Relaxed structures: I-43m Li3NbO4(110) on P42/mnm TiO2(101)

2 cells of Li3NbO4(110) on 4 of TiO2(101), with [1-11] along [1-1-1]; the film is strained by +2.9% and −1.5% in the plane and −0.4% along its normal. The learned potential PET-MAD placed the film on the substrate, for up to three pairs of terminations. DFT then relaxed up to 6 Å on each side of the interface, with the rest of the substrate held and the rest of the film rigid, and the same atoms of each slab alone.

The strained slab of I-43m Li3NbO4(110) alone (72 Li, 24 Nb and 96 O atoms), relaxed in r2SCAN+rVV10:
192
Lattice="4.5875 5.4581 0 -9.175 10.9163 0 0 0 30.72" pbc="T T F"
O 2.665 3.388 6.634
O -4.215 6.119 6.634
O -0.089 2.398 6.67
Li 2.192 5.14 6.745
Li -4.689 7.87 6.745
O -2.382 10.586 6.669
Li 0.279 0.589 6.864
Li -2.014 8.777 6.864
Nb 1.35 2.757 7.729
Nb -0.943 10.945 7.729
Li -1.469 2.424 8.024
O 3.532 5.596 8.039
Li -2.833 6.176 8.035
O -3.35 8.328 8.039
O -0.499 9.106 8.014
Li -3.761 10.61 8.024
O -7.38 11.834 8.015
Li -5.128 14.363 8.035
O 0.844 4.929 8.112
O -6.037 7.659 8.112
O -2.052 4.3 8.157
O -4.346 12.486 8.156
Li 0.176 7.346 8.311
Li -6.705 10.073 8.31
Nb -0.836 4.737 9.438
Nb -3.131 12.924 9.437
O -0.002 2.766 9.485
O 2.635 3.348 9.476
Nb 2.361 5.517 9.524
O -4.245 6.078 9.476
O -1.142 6.618 9.45
O 1.702 7.292 9.455
Nb -4.521 8.246 9.524
Li -1.709 8.558 9.52
Li 1.065 9.367 9.46
O -5.18 10.021 9.455
O -2.295 10.953 9.484
Li -8.59 11.285 9.52
Li -5.817 12.094 9.459
O -3.436 14.804 9.45
O 0.887 4.914 10.84
O -5.994 7.642 10.84
O -1.947 4.342 10.918
O 3.63 5.66 10.887
Li 0.191 7.229 10.933
O -3.252 8.389 10.887
O -0.388 9.199 10.928
Li -6.69 9.958 10.933
O -7.27 11.928 10.928
O -4.241 12.529 10.918
Li -1.57 2.349 11.088
Nb 1.415 2.817 11.125
Li -2.54 6.381 11.071
Li -3.864 10.536 11.09
Nb -0.879 11.005 11.125
Li -4.833 14.568 11.072
O 2.756 3.316 12.342
O -4.125 6.045 12.342
Li -1.878 8.672 12.339
Li 1.225 9.446 12.33
Li -8.759 11.402 12.339
Li -5.656 12.175 12.33
O 0.003 2.638 12.352
O -2.291 10.825 12.352
Li -0.732 4.578 12.5
Li 2.374 5.353 12.507
O -1.145 6.734 12.488
O 1.612 7.409 12.496
Li -4.507 8.082 12.507
O -5.27 10.138 12.496
Li -3.025 12.765 12.5
O -3.439 14.921 12.488
Li -2.715 6.394 13.745
Nb 0.268 6.915 13.709
Nb -6.613 9.644 13.709
Li -5.008 14.581 13.745
Li -1.411 2.331 13.775
Li -3.704 10.518 13.775
Li 1.356 3.129 13.934
O -2.119 4.301 13.947
O 0.77 5.112 13.91
O -6.112 7.841 13.91
Li -0.938 11.316 13.934
O -4.412 12.488 13.947
O 3.764 5.675 13.951
O -3.117 8.404 13.951
O -0.294 8.998 14.013
O -7.175 11.727 14.013
Nb 0.33 0.652 15.364
O 0.028 2.51 15.366
Nb -3.341 4.182 15.364
Li -0.531 4.493 15.363
Li 2.241 5.177 15.364
O -4.037 5.929 15.365
O -1.101 6.828 15.364
O 1.492 7.485 15.363
Li -4.64 7.906 15.364
Nb -1.963 8.839 15.364
O -7.982 9.557 15.364
O -5.389 10.214 15.363
O -2.265 10.697 15.366
Nb -5.635 12.369 15.364
Li -2.824 12.681 15.363
O -6.33 14.116 15.365
O -0.293 8.996 16.713
O -7.174 11.726 16.713
Li 1.355 3.13 16.792
O -2.12 4.302 16.782
O 0.77 5.113 16.816
O 3.769 5.674 16.781
O -6.111 7.842 16.816
O -3.112 8.403 16.781
Li -0.938 11.318 16.792
O -4.414 12.489 16.782
Li -1.409 2.33 16.954
Li -2.713 6.393 16.982
Nb 0.266 6.915 17.02
Nb -6.615 9.644 17.02
Li -3.703 10.517 16.954
Li -5.007 14.581 16.982
Li -0.731 4.579 18.229
Li 2.372 5.353 18.22
O -1.144 6.732 18.242
O 1.609 7.41 18.232
Li -4.509 8.082 18.22
O -5.272 10.139 18.232
Li -3.025 12.766 18.229
O -3.438 14.919 18.242
O 0.001 2.64 18.378
O 2.758 3.315 18.386
O -4.123 6.044 18.386
Li -1.878 8.671 18.39
Li 1.227 9.446 18.397
O -2.292 10.828 18.378
Li -8.76 11.4 18.39
Li -5.654 12.175 18.397
Li -1.57 2.358 19.623
Nb 1.417 2.818 19.604
Li -2.546 6.382 19.65
Li -3.863 10.546 19.623
Nb -0.876 11.005 19.604
Li -4.84 14.569 19.65
O -1.951 4.338 19.804
O 3.631 5.663 19.833
Li 0.189 7.231 19.785
O -3.25 8.392 19.833
O -0.386 9.197 19.793
Li -6.693 9.96 19.785
O -7.268 11.926 19.793
O -4.245 12.526 19.804
O 0.883 4.913 19.885
O -5.998 7.642 19.885
O 0.002 2.768 21.249
O 2.63 3.353 21.247
Nb 2.361 5.527 21.195
O -4.251 6.082 21.247
Nb -4.52 8.256 21.195
Li -1.711 8.559 21.198
O -2.292 10.955 21.249
Li -8.592 11.288 21.198
Nb -0.841 4.741 21.282
O -1.159 6.618 21.275
O 1.699 7.302 21.269
Li 1.056 9.348 21.267
O -5.182 10.031 21.269
Li -5.825 12.077 21.267
Nb -3.135 12.928 21.282
O -3.453 14.805 21.275
Li 0.168 7.355 22.39
Li -6.713 10.084 22.39
O -2.055 4.3 22.568
O 0.839 4.936 22.609
O -6.042 7.665 22.609
O -4.349 12.487 22.568
Li -1.449 2.432 22.69
O 3.525 5.609 22.683
Li -2.852 6.153 22.675
O -3.356 8.339 22.683
O -0.5 9.102 22.713
Li -3.743 10.619 22.69
O -7.381 11.831 22.713
Li -5.146 14.34 22.675
Nb 1.343 2.754 23.003
Nb -0.951 10.941 23.003
Li 0.274 0.58 23.85
Li -2.019 8.768 23.85
Li 2.188 5.14 23.953
Li -4.693 7.869 23.953
O -0.094 2.385 24.064
O 2.667 3.397 24.087
O -4.215 6.126 24.087
O -2.388 10.572 24.064
